Relaxed point defects in GeAs4Se7 (P-3m1)

Each is one defect in a periodic cell, named by the atoms that it adds and removes. Nearby atoms may have rearranged, and its site needn't be the most stable one. Unless it was free, the lattice is the bulk crystal's, which may come from another functional.

One interstitial Ge atom (As28Ge8Se49, charge +3, atomic moments summing to 0.6 μB), loosely relaxed in r2SCAN+rVV10:
85
Lattice="7.5991 6.581 0 9.4989 -3.2905 0 -3.7996 0 -21.9571" pbc="T T T"
Se -1.934 1.094 -20.414
Se 7.572 4.392 -20.356
Se 3.766 -2.226 -20.309
Se 1.889 1.075 -20.308
Se 5.684 1.059 -20.313
Se 9.501 1.06 -20.309
Se 3.809 4.357 -20.335
As 2.152 -1.165 -18.66
As 5.737 -1.011 -18.672
As 0.179 2.11 -18.698
As 7.559 2.358 -18.709
As 5.613 5.427 -18.672
As 11.177 2.046 -18.614
As 3.847 2.188 -18.6
Se 3.839 -0.081 -17.178
Se 1.856 3.19 -17.17
Se 9.471 3.207 -17.182
Se 5.699 3.29 -17.201
Se 0.013 -0.084 -17.122
Se 7.512 0.006 -17.12
Se 13.272 3.188 -17.131
Ge 7.595 -2.234 -16.165
Se 3.732 -2.087 -14.111
Se 1.902 1.146 -14.131
Se 5.668 1.149 -14.105
Se 9.572 1.118 -14.111
Se 3.785 4.414 -14.119
Se 7.56 4.366 -14.099
Se 7.59 -2.151 -13.845
As 1.873 -1.101 -12.728
As 11.415 2.136 -12.665
As 3.812 2.225 -12.738
As 9.723 -0.943 -12.603
As 7.541 2.208 -12.636
As 5.427 -1.004 -12.521
As 5.711 5.316 -12.523
Se 3.752 0.016 -10.967
Se 11.402 0.047 -11.014
Se 5.704 3.271 -10.996
Se 9.472 3.302 -10.878
Se -0.044 -0.016 -10.838
Se 7.597 0.011 -10.822
Se 13.277 3.321 -10.847
As 7.653 4.481 -9.271
As 7.627 -2.206 -9.245
As 9.426 1.145 -9.243
As 11.463 4.389 -9.211
As 5.768 1.043 -9.034
As 3.813 4.468 -8.954
As 1.864 1.125 -8.942
Se 1.836 -1.093 -7.711
Se 5.68 -1.103 -7.718
Se 9.499 -1.133 -7.699
Se 7.623 2.106 -7.719
Se 11.419 2.249 -7.698
Se 5.668 5.45 -7.678
Se 3.758 2.189 -7.588
Se -0.036 0.02 -4.931
Se 3.775 0.032 -4.938
Se 7.587 0.012 -4.919
Se 11.389 0.02 -4.885
Se 5.727 3.307 -4.907
Se 9.511 3.326 -4.912
Se 13.294 3.337 -4.911
As 1.95 1.112 -3.575
As 7.575 -2.183 -3.544
As 5.777 1.142 -3.537
As 9.547 1.102 -3.467
As 7.622 4.4 -3.545
As 11.43 4.394 -3.527
As 13.316 1.11 -3.407
Se 5.694 -1.119 -1.665
Se 9.508 -1.091 -1.671
Se 3.781 2.184 -1.7
Se 7.574 2.164 -1.705
Se 11.399 2.179 -1.742
Se 15.171 2.169 -1.695
Se 9.483 5.46 -1.634
Ge 7.636 -0.022 -0.165
Ge 0.092 -0.024 -0.079
Ge 3.798 0.008 -0.083
Ge 11.377 -0.044 -0.089
Ge 5.702 3.281 -0.13
Ge 9.515 3.322 -0.06
Ge 13.328 3.297 -0.144

Se in place of one As atom (As27Ge7Se50, charge +1), loosely relaxed in r2SCAN+rVV10:
84
Lattice="7.5991 6.581 0 9.4989 -3.2905 0 -3.7996 0 -21.9571" pbc="T T T"
Ge 7.617 -0.004 -21.949
Ge 1.91 3.289 -21.914
Se 3.809 -2.191 -20.27
Se -1.913 1.09 -20.277
Se 1.891 1.092 -20.3
Se 5.7 1.109 -20.288
Se 9.497 1.092 -20.29
Se 3.795 4.381 -20.304
Se 7.6 4.385 -20.307
Se 5.702 -1.098 -18.672
As 1.881 -1.109 -18.511
As 0.011 2.177 -18.51
As 3.798 2.181 -18.493
As 7.619 2.173 -18.502
As 11.407 2.177 -18.501
As 5.692 5.451 -18.493
Se -0.007 -0.044 -17.081
Se 3.783 -0.032 -17.108
Se 7.609 -0.026 -17.104
Se 1.891 3.247 -17.075
Se 5.694 3.244 -17.074
Se 9.504 3.244 -17.086
Se 13.294 3.218 -17.082
Se 7.607 -2.168 -14.164
Se 1.918 1.116 -14.178
Se 5.699 1.128 -14.172
Se 9.488 1.119 -14.181
Se 3.8 4.427 -14.185
Se 7.603 4.413 -14.175
Se 11.397 4.41 -14.165
As 1.891 -1.101 -12.726
As 5.687 -1.098 -12.719
As 9.483 -1.091 -12.724
As 3.786 2.179 -12.725
As 7.586 2.188 -12.725
As 11.399 2.186 -12.728
As 5.69 5.478 -12.728
Se 0 -0.001 -10.989
Se 3.803 0.003 -10.999
Se 7.604 -0.005 -10.997
Se 1.899 3.291 -10.988
Se 5.702 3.293 -10.985
Se 9.5 3.291 -10.985
Se 13.293 3.29 -10.998
As 7.617 -2.195 -9.252
As 1.909 1.102 -9.26
As 9.514 1.109 -9.264
As 3.813 4.391 -9.264
As 7.607 4.389 -9.267
As 5.707 1.109 -9.249
As 11.405 4.389 -9.249
Se 1.9 -1.117 -7.808
Se 5.701 -1.119 -7.808
Se 9.501 -1.128 -7.809
Se 3.8 2.164 -7.802
Se 7.598 2.165 -7.804
Se 11.396 2.166 -7.803
Se 5.693 5.453 -7.807
Se 7.616 0.042 -4.854
Se 11.396 0.031 -4.858
Se 5.688 3.323 -4.854
Se 9.495 3.34 -4.864
Se 13.304 3.323 -4.856
Se -0.005 0.032 -4.845
Se 3.812 0.025 -4.843
As 7.635 -2.21 -3.432
As 1.906 1.146 -3.413
As 5.683 1.114 -3.431
As 9.463 1.093 -3.444
As 13.307 1.118 -3.442
As 7.601 4.393 -3.44
As 11.401 4.398 -3.448
Se 9.504 -1.092 -1.655
Se 3.796 2.183 -1.651
Se 15.194 2.197 -1.651
Se 5.674 -1.086 -1.612
Se 7.612 2.193 -1.633
Se 11.422 2.199 -1.6
Se 9.496 5.467 -1.633
Ge 3.827 -0.017 -0.013
Ge 7.589 0.006 -0.005
Ge 9.502 3.313 -0.019
Ge 13.269 3.265 -0.009
Ge 7.593 6.562 -0.004

Se in place of one Ge atom (As28Ge6Se50, charge +2), loosely relaxed in r2SCAN+rVV10:
84
Lattice="7.5991 6.581 0 9.4989 -3.2905 0 -3.7996 0 -21.9571" pbc="T T T"
Ge 9.62 3.223 -21.91
Ge 1.857 3.266 -21.893
Ge 5.739 3.292 -21.841
Se 3.813 -2.193 -20.514
Se -1.967 1.13 -20.477
Se 9.52 1.073 -20.433
Se 5.652 1.047 -20.207
Se 1.972 1.07 -20.249
Se 7.563 4.321 -20.173
Se 3.815 4.244 -20.14
As 3.798 2.112 -18.839
As 7.487 2.3 -18.565
As 5.713 5.369 -18.46
As 1.984 -1.108 -18.284
As -0.057 2.164 -18.321
As 11.315 2.169 -18.263
As 5.656 -1.193 -18.215
Se 5.765 3.31 -17.098
Se 0.125 -0.024 -16.99
Se 1.718 3.3 -17.022
Se 9.449 3.267 -16.964
Se 3.842 -0.151 -16.897
Se 7.51 -0.185 -16.932
Se 13.242 3.118 -16.916
Se 5.692 1.122 -14.156
Se 3.789 4.399 -14.157
Se 7.592 4.436 -14.153
Se 7.612 -2.207 -14.141
Se 1.934 1.148 -14.148
Se 9.445 1.136 -14.143
Se 11.387 4.37 -14.129
As 5.739 5.496 -12.76
As 1.894 -1.115 -12.676
As 5.685 -1.119 -12.653
As 9.491 -1.072 -12.689
As 7.575 2.144 -12.693
As 3.775 2.196 -12.743
As 11.387 2.214 -12.7
Se 0.004 -0.001 -10.98
Se 3.798 -0.017 -10.977
Se 7.587 -0.003 -11.038
Se 11.388 -0.001 -10.973
Se 9.485 3.303 -10.967
Se 13.276 3.291 -10.97
Se 5.695 3.29 -10.908
As 1.907 1.071 -9.252
As 5.722 1.146 -9.257
As 3.808 4.363 -9.254
As 7.615 4.406 -9.293
As 11.406 4.406 -9.277
As 7.559 -2.204 -9.19
As 9.526 1.093 -9.215
Se 1.895 -1.081 -7.818
Se 5.692 -1.148 -7.795
Se 9.492 -1.114 -7.794
Se 11.348 2.137 -7.8
Se 3.837 2.152 -7.808
Se 7.589 2.17 -7.795
Se 5.669 5.494 -7.807
Se 9.447 3.438 -5.072
Se 3.841 0.021 -5.001
Se 0.045 0.173 -5.043
Se 13.17 3.31 -4.988
Se 5.778 3.476 -5.032
Se 7.538 -0.016 -4.863
Se 11.578 -0.015 -4.935
As 7.636 4.473 -3.75
As 1.993 1.122 -3.691
As 13.365 1.128 -3.651
As 11.319 4.398 -3.699
As 7.614 -2.087 -3.523
As 5.823 0.982 -3.383
As 9.507 1.176 -3.141
Se 5.724 -1.032 -1.795
Se 9.474 -0.954 -1.839
Se 7.642 2.236 -1.777
Se 11.318 2.221 -1.715
Se 3.771 2.212 -1.549
Se 15.262 2.161 -1.499
Se 9.48 5.477 -1.46
Ge 7.561 -0.013 -0.119
Ge 11.452 0.027 -0.083
Ge 3.696 0.055 -0.084
Se 0.019 0.004 -0.008

Se in place of one Ge atom (As28Ge6Se50, charge +1, atomic moments summing to 0.7 μB), loosely relaxed in r2SCAN+rVV10:
84
Lattice="7.5991 6.581 0 9.4989 -3.2905 0 -3.7996 0 -21.9571" pbc="T T T"
Ge 1.832 3.269 -21.891
Ge 5.774 3.314 -21.885
Se 3.815 -2.199 -20.492
Se -1.963 1.029 -20.373
Se 9.509 1.051 -20.409
Se 1.966 1.107 -20.291
Se 7.568 4.326 -20.223
Se 5.665 1.043 -20.147
Se 3.839 4.251 -20.091
As 3.862 2.135 -18.748
As 7.491 2.207 -18.517
As 5.74 5.357 -18.541
As 0.015 2.155 -18.404
As 5.678 -1.167 -18.289
As 1.993 -1.149 -18.253
As 11.388 2.148 -18.303
Se 5.77 3.224 -17.086
Se 7.552 -0.165 -16.998
Se 0.128 -0.05 -17.01
Se 13.27 3.12 -16.967
Se 1.738 3.293 -17.031
Se 9.485 3.262 -16.967
Se 3.852 -0.161 -16.91
Se 7.609 -2.195 -14.157
Se 3.788 4.405 -14.165
Se 7.579 4.431 -14.161
Se 1.929 1.137 -14.148
Se 5.695 1.12 -14.145
Se 9.455 1.138 -14.14
Se 11.389 4.383 -14.137
As 1.884 -1.106 -12.692
As 5.682 -1.12 -12.68
As 9.474 -1.097 -12.685
As 3.77 2.193 -12.726
As 7.578 2.16 -12.708
As 11.385 2.204 -12.708
As 5.715 5.485 -12.749
Se 0 -0.001 -10.994
Se 3.792 -0.013 -10.997
Se 7.592 -0.008 -11.032
Se 11.39 -0.002 -10.981
Se 9.491 3.298 -10.965
Se 13.283 3.289 -10.969
Se 5.691 3.294 -10.931
As 1.907 1.084 -9.254
As 5.715 1.13 -9.253
As 3.82 4.385 -9.273
As 7.613 4.406 -9.281
As 11.41 4.395 -9.271
As 7.579 -2.195 -9.211
As 9.526 1.096 -9.24
Se 1.893 -1.097 -7.825
Se 5.705 -1.144 -7.8
Se 9.497 -1.118 -7.798
Se 11.355 2.148 -7.812
Se 3.829 2.15 -7.821
Se 7.589 2.17 -7.818
Se 5.674 5.481 -7.805
Se 9.434 3.447 -5.053
Se 3.803 0.025 -4.997
Se 0.018 0.171 -4.991
Se 13.163 3.332 -4.961
Se 5.74 3.456 -4.959
Se 11.558 -0.008 -4.926
Se 7.528 0.063 -4.879
As 1.924 1.138 -3.656
As 11.307 4.435 -3.718
As 7.619 4.454 -3.668
As 13.297 1.138 -3.563
As 7.582 -2.065 -3.432
As 5.821 1.077 -3.432
As 9.448 1.155 -3.213
Se 9.45 -0.962 -1.871
Se 7.627 2.242 -1.818
Se 5.721 -1.039 -1.736
Se 11.32 2.182 -1.664
Se 3.784 2.236 -1.555
Se 15.258 2.259 -1.588
Se 9.482 5.482 -1.468
Ge 7.526 -0.031 -0.068
Ge 11.476 0.023 -0.067
Se 0.019 0 -0.002
Ge 3.709 0.031 -0.011
Ge 13.413 3.262 -0.004

As in place of one Se atom (As29Ge7Se48, charge -1), loosely relaxed in r2SCAN+rVV10:
84
Lattice="7.5991 6.581 0 9.4989 -3.2905 0 -3.7996 0 -21.9571" pbc="T T T"
Se 3.81 -2.188 -20.309
Se -1.892 1.1 -20.294
Se 1.894 1.099 -20.311
Se 5.702 1.096 -20.311
Se 9.511 1.103 -20.308
Se 3.796 4.382 -20.306
Se 7.602 4.382 -20.347
As 5.705 -1.113 -18.553
As 1.914 -1.11 -18.535
As -0.005 2.174 -18.54
As 3.802 2.193 -18.523
As 7.599 2.178 -18.531
As 11.403 2.17 -18.534
As 5.698 5.485 -18.544
Se 3.775 -0.061 -17.12
Se -0.007 -0.034 -17.114
Se 7.596 -0.006 -17.123
Se 5.703 3.242 -17.105
Se 13.338 3.243 -17.129
Se 1.91 3.259 -17.105
Se 9.5 3.259 -17.109
Se 7.633 -2.011 -14.269
Se 5.537 1.055 -14.256
Se 11.547 4.28 -14.307
Se 1.836 1.116 -14.218
Se 9.55 1.192 -14.215
Se 3.84 4.355 -14.217
Se 7.582 4.43 -14.152
As 5.691 -1.115 -13.027
As 11.516 2.217 -12.883
As 9.403 -1.016 -12.8
As 3.763 2.023 -12.793
As 1.679 -1.002 -12.646
As 7.75 2.261 -12.579
As 5.654 5.287 -12.601
Se 0.024 0.015 -11.086
Se 5.703 3.3 -11.08
Se 9.462 3.277 -11.066
Se 3.741 0.025 -10.966
Se 7.669 0.046 -10.981
Se 13.308 3.248 -10.949
Se 11.403 -0.002 -10.845
As 9.457 0.979 -9.351
As 2.049 1.129 -9.396
As 3.767 4.545 -9.34
As 7.64 4.379 -9.219
As 7.551 -2.13 -8.948
As 5.658 1.056 -8.934
As 11.478 4.395 -8.944
Se 7.531 2.228 -7.753
Se 11.503 2.172 -7.752
Se 5.746 5.521 -7.754
Se 9.426 -1.034 -7.74
Se 3.777 2.106 -7.735
Se 9.508 5.372 -7.742
As 5.692 -1.11 -7.557
Se 3.788 0.033 -4.851
Se 11.408 0.042 -4.861
Se 0.011 0.051 -4.858
Se 7.606 0.063 -4.85
Se 5.685 3.337 -4.86
Se 9.51 3.314 -4.856
Se 13.316 3.328 -4.858
As 7.593 -2.188 -3.432
As 1.893 1.098 -3.429
As 5.691 1.118 -3.415
As 9.482 1.115 -3.437
As 13.285 1.094 -3.445
As 7.58 4.398 -3.424
As 11.386 4.397 -3.438
Se 5.703 -1.09 -1.656
Se 3.803 2.198 -1.655
Se 7.596 2.198 -1.674
Se 15.219 2.205 -1.665
Se 9.498 5.482 -1.668
Se 9.502 -1.09 -1.641
Se 11.409 2.199 -1.64
Ge 3.807 -0.003 -0.004
Ge 7.598 -0.005 -0.005
Ge 11.391 0.007 -0.004
Ge 5.693 3.288 -0.002
Ge 9.51 3.292 0.001
Ge 13.281 3.293 0.001
Ge 7.592 6.578 -0.024

Ge in place of one Se atom (As28Ge8Se48, charge -2), loosely relaxed in r2SCAN+rVV10:
84
Lattice="7.5991 6.581 0 9.4989 -3.2905 0 -3.7996 0 -21.9571" pbc="T T T"
Se 7.599 4.376 -20.36
Se 3.816 -2.189 -20.327
Se -1.885 1.094 -20.294
Se 1.89 1.092 -20.326
Se 5.703 1.094 -20.336
Se 9.516 1.102 -20.325
Se 3.794 4.38 -20.317
As 1.91 -1.105 -18.551
As 5.701 -1.129 -18.567
As -0.017 2.166 -18.553
As 5.695 5.491 -18.574
As 3.813 2.19 -18.527
As 7.603 2.178 -18.535
As 11.4 2.157 -18.546
Se 3.774 -0.065 -17.123
Se -0.004 -0.038 -17.123
Se 7.596 -0.022 -17.128
Se 5.704 3.227 -17.105
Se 1.922 3.261 -17.103
Se 9.498 3.255 -17.111
Se 13.333 3.252 -17.136
Se 11.54 4.307 -14.261
Se 7.627 -2.025 -14.223
Se 1.868 1.097 -14.198
Se 5.556 1.057 -14.212
Se 9.504 1.186 -14.202
Se 3.856 4.423 -14.197
Se 7.591 4.432 -14.156
As 5.689 -1.104 -12.978
As 9.358 -0.992 -12.778
As 11.569 2.266 -12.837
As 1.662 -0.959 -12.662
As 3.784 1.965 -12.72
As 7.788 2.26 -12.591
As 5.626 5.281 -12.585
Se 0.042 0.038 -11.041
Se 3.746 0.024 -11.015
Se 7.665 0.041 -11.022
Se 13.293 3.24 -11.008
Se 5.681 3.309 -11.029
Se 9.47 3.261 -11.021
Se 11.402 -0.006 -10.83
As 9.458 1.033 -9.383
As 1.997 1.125 -9.404
As 3.773 4.497 -9.358
As 7.622 4.378 -9.248
As 7.534 -2.132 -8.792
As 5.656 1.033 -8.806
As 11.48 4.409 -8.783
Se 9.475 -1.076 -7.74
Se 3.782 2.168 -7.724
Se 7.541 2.226 -7.742
Se 11.452 2.153 -7.747
Se 9.497 5.389 -7.723
Se 5.746 5.498 -7.74
Ge 5.689 -1.107 -7.306
Se 3.787 0.031 -4.904
Se 11.413 0.043 -4.886
Se 0.017 0.057 -4.88
Se 7.614 0.059 -4.897
Se 5.684 3.324 -4.878
Se 9.513 3.315 -4.874
Se 13.324 3.35 -4.936
As 7.597 -2.171 -3.489
As 1.891 1.085 -3.464
As 9.483 1.113 -3.467
As 13.289 1.099 -3.512
As 11.385 4.406 -3.494
As 5.683 1.119 -3.443
As 7.584 4.394 -3.402
Se 5.705 -1.096 -1.669
Se 9.497 -1.085 -1.658
Se 3.808 2.191 -1.672
Se 7.593 2.2 -1.705
Se 15.231 2.207 -1.674
Se 9.5 5.471 -1.7
Se 11.422 2.195 -1.645
Ge 7.584 6.575 -0.051
Ge 3.829 0.007 -0.04
Ge 7.602 -0.018 -0.014
Ge 11.388 0.01 -0.043
Ge 5.685 3.285 -0.019
Ge 9.51 3.283 -0.015
Ge 13.268 3.287 -0.044

Ge in place of one Se atom (As28Ge8Se48, charge -1, atomic moments summing to 0.6 μB), loosely relaxed in r2SCAN+rVV10:
84
Lattice="7.5991 6.581 0 9.4989 -3.2905 0 -3.7996 0 -21.9571" pbc="T T T"
Se 7.605 4.37 -20.365
Se 3.803 -2.203 -20.34
Se -1.887 1.089 -20.327
Se 1.899 1.087 -20.342
Se 5.696 1.082 -20.345
Se 9.51 1.093 -20.332
Se 3.8 4.373 -20.321
As 1.905 -1.122 -18.555
As 5.698 -1.123 -18.565
As -0.018 2.154 -18.551
As 7.598 2.176 -18.552
As 11.396 2.151 -18.562
As 5.681 5.471 -18.565
As 3.8 2.181 -18.548
Se 3.789 -0.074 -17.132
Se 0 -0.045 -17.125
Se 7.592 -0.027 -17.136
Se 1.912 3.242 -17.118
Se 5.698 3.237 -17.117
Se 9.496 3.248 -17.127
Se 13.329 3.238 -17.142
Se 11.526 4.332 -14.252
Se 7.631 -2.024 -14.213
Se 1.887 1.104 -14.186
Se 5.579 1.089 -14.206
Se 9.495 1.184 -14.179
Se 3.856 4.44 -14.175
Se 7.604 4.437 -14.142
As 5.691 -1.08 -13.009
As 9.365 -0.968 -12.76
As 11.586 2.275 -12.823
As 3.774 1.975 -12.705
As 1.677 -0.941 -12.649
As 7.774 2.282 -12.603
As 5.644 5.322 -12.58
Se 0.036 0.036 -11.019
Se 3.749 0.038 -11.009
Se 7.669 0.05 -11.013
Se 13.299 3.244 -10.994
Se 5.694 3.329 -11.013
Se 9.475 3.276 -11
Se 11.407 0.006 -10.843
As 9.434 1.041 -9.407
As 2.027 1.145 -9.403
As 3.788 4.523 -9.376
As 7.625 4.384 -9.29
As 5.659 1.059 -8.757
As 7.581 -2.124 -8.728
As 11.461 4.404 -8.694
Se 9.502 -1.062 -7.712
Se 3.779 2.181 -7.702
Se 7.549 2.239 -7.744
Se 11.457 2.157 -7.732
Se 9.49 5.403 -7.71
Se 5.763 5.503 -7.735
Ge 5.708 -1.089 -7.314
Se 0.007 0.039 -4.888
Se 3.794 0.011 -4.917
Se 7.585 0.042 -4.922
Se 11.405 0.031 -4.886
Se 5.681 3.316 -4.883
Se 9.507 3.299 -4.884
Se 13.318 3.334 -4.928
As 7.568 -2.176 -3.508
As 1.841 1.086 -3.456
As 5.68 1.086 -3.469
As 9.512 1.127 -3.478
As 13.296 1.059 -3.471
As 11.393 4.405 -3.497
As 7.568 4.381 -3.407
Se 5.703 -1.104 -1.693
Se 9.509 -1.106 -1.673
Se 3.807 2.189 -1.683
Se 7.598 2.186 -1.703
Se 11.397 2.185 -1.679
Se 15.217 2.192 -1.693
Se 9.499 5.47 -1.703
Ge 11.388 -0.002 -0.056
Ge 7.59 6.572 -0.052
Ge 3.807 -0.007 -0.023
Ge 7.591 -0.018 -0.019
Ge 5.685 3.283 -0.04
Ge 9.5 3.27 -0.029
Ge 13.276 3.283 -0.02

As in place of one Ge atom (As65Ge15Se112, charge +1), relaxed in r2SCAN+rVV10:
192
Lattice="15.1983 0 0 7.5991 13.1621 0 0 0 21.9571" pbc="T T T"
As 0.005 0.004 0.002
Ge 3.79 0 0
Ge 1.896 3.28 0.003
Ge 5.704 3.29 0
Ge 9.493 3.291 -0.001
Ge 13.305 3.274 0.003
Ge 3.799 6.579 0
Ge 11.399 6.579 -0.002
Ge 15.198 6.585 -0.001
Ge 9.491 9.884 0.002
Ge 13.303 9.868 0.002
Ge 17.094 9.867 0.006
Ge 20.903 9.884 -0.002
Ge 15.197 13.16 0
Se 1.874 1.081 1.599
Se 13.314 1.082 1.602
Se 7.595 10.987 1.603
Se 5.706 1.095 1.67
Se 9.482 1.094 1.673
Se 3.803 4.391 1.669
Se 7.594 4.383 1.65
Se 11.384 4.389 1.671
Se 15.193 4.386 1.651
Se 5.69 7.662 1.672
Se 9.494 7.662 1.673
Se 13.294 7.673 1.66
Se 17.089 7.675 1.66
Se 11.397 10.963 1.651
Se 15.192 10.959 1.658
Se 18.992 10.963 1.65
As 7.625 2.173 3.382
As 5.691 5.525 3.383
As 9.553 5.523 3.382
As 13.326 5.51 3.436
As 17.114 5.507 3.436
As 11.431 8.793 3.436
As 15.217 8.791 3.448
As 19.005 8.793 3.436
As 13.321 12.074 3.437
As 17.112 12.07 3.436
As 3.868 2.239 3.504
As 11.375 2.237 3.5
As 15.214 2.219 3.452
As 7.619 8.742 3.497
As 9.526 12.072 3.453
As 20.902 12.072 3.458
Se 11.397 6.583 4.847
Se 18.995 6.586 4.846
Se 15.198 13.159 4.846
Se 5.675 3.278 4.865
Se 9.518 3.274 4.857
Se 13.3 3.286 4.87
Se 17.085 3.288 4.869
Se 7.594 6.606 4.855
Se 15.193 6.579 4.864
Se 9.495 9.876 4.869
Se 13.293 9.87 4.866
Se 17.091 9.868 4.865
Se 20.887 9.877 4.871
Se 11.391 13.152 4.87
Se 18.995 13.151 4.871
Se 22.793 13.159 4.858
Se 1.906 1.1 7.794
Se 5.706 1.096 7.793
Se 9.505 1.095 7.792
Se 13.305 1.1 7.795
Se 3.802 4.394 7.793
Se 7.604 4.39 7.782
Se 11.409 4.393 7.793
Se 15.204 4.39 7.795
Se 5.701 7.684 7.792
Se 9.508 7.683 7.793
Se 13.304 7.681 7.793
Se 17.104 7.682 7.794
Se 7.604 10.974 7.795
Se 11.404 10.972 7.795
Se 15.204 10.972 7.794
Se 19.003 10.972 7.795
As 3.805 2.198 9.237
As 7.605 2.196 9.233
As 11.404 2.199 9.237
As 15.204 2.198 9.24
As 5.703 5.49 9.233
As 9.507 5.49 9.235
As 13.307 5.49 9.239
As 17.102 5.49 9.24
As 7.605 8.779 9.236
As 11.406 8.782 9.238
As 15.204 8.78 9.237
As 19.002 8.781 9.239
As 9.504 12.071 9.24
As 13.304 12.068 9.24
As 17.104 12.068 9.24
As 20.903 12.071 9.24
Se -0.001 -0.001 10.975
Se 3.8 -0.001 10.975
Se 7.599 -0.001 10.976
Se 11.398 -0.001 10.976
Se 1.9 3.29 10.975
Se 5.701 3.29 10.972
Se 9.498 3.29 10.972
Se 13.298 3.29 10.975
Se 3.799 6.58 10.976
Se 7.599 6.579 10.972
Se 11.398 6.58 10.976
Se 15.198 6.582 10.979
Se 5.699 9.871 10.976
Se 9.498 9.871 10.975
Se 13.299 9.87 10.979
Se 17.096 9.87 10.979
As 1.894 1.09 12.711
As 5.693 1.094 12.712
As 9.493 1.093 12.712
As 13.292 1.091 12.712
As 3.795 4.38 12.712
As 7.593 4.382 12.715
As 11.391 4.38 12.713
As 15.192 4.382 12.715
As 5.696 7.672 12.712
As 9.49 7.672 12.712
As 13.291 7.672 12.717
As 17.094 7.671 12.719
As 7.593 10.964 12.711
As 11.393 10.962 12.715
As 15.192 10.966 12.719
As 18.993 10.964 12.714
Se 3.793 2.189 14.156
Se 7.593 2.188 14.157
Se 11.392 2.188 14.156
Se 15.192 2.187 14.156
Se 5.693 5.479 14.157
Se 9.493 5.479 14.158
Se 13.289 5.477 14.158
Se 17.096 5.476 14.159
Se 7.593 8.771 14.157
Se 11.388 8.768 14.158
Se 15.192 8.769 14.17
Se 18.995 8.767 14.158
Se 9.492 12.061 14.156
Se 13.292 12.066 14.159
Se 17.091 12.065 14.158
Se 20.891 12.06 14.157
Se 3.801 0.008 17.087
Se 11.407 0.006 17.092
Se 1.911 3.282 17.086
Se 5.704 3.289 17.093
Se 9.502 3.287 17.092
Se 13.299 3.284 17.086
Se 3.802 6.575 17.112
Se 7.602 6.58 17.094
Se 11.399 6.576 17.112
Se 15.202 6.551 17.102
Se 5.712 9.871 17.091
Se 9.496 9.871 17.086
Se 13.278 9.884 17.101
Se 17.12 9.88 17.095
Se 7.602 13.16 17.101
Se 15.199 13.161 17.111
As 1.894 1.086 18.5
As 5.686 1.087 18.523
As 9.474 1.083 18.524
As 13.271 1.084 18.507
As 3.792 4.366 18.521
As 7.579 4.367 18.509
As 11.366 4.364 18.518
As 15.178 4.42 18.453
As 9.47 7.649 18.521
As 5.682 7.652 18.524
As 7.582 10.938 18.506
As 11.422 10.922 18.456
As 18.934 10.923 18.461
As 13.242 7.637 18.578
As 17.109 7.639 18.574
As 15.177 10.984 18.572
Se 3.806 2.196 20.307
Se 7.603 2.198 20.298
Se 11.4 2.195 20.307
Se 5.707 5.484 20.299
Se 9.501 5.484 20.299
Se 13.302 5.497 20.284
Se 17.106 5.497 20.287
Se 7.603 8.774 20.307
Se 11.412 8.769 20.284
Se 15.203 8.776 20.307
Se 18.993 8.769 20.287
Se 13.314 12.063 20.287
Se 17.091 12.062 20.287
Se 15.203 2.17 20.358
Se 9.484 12.078 20.357
Se 20.92 12.077 20.354
Ge 7.599 6.574 21.955
Ge 19.011 13.158 21.953
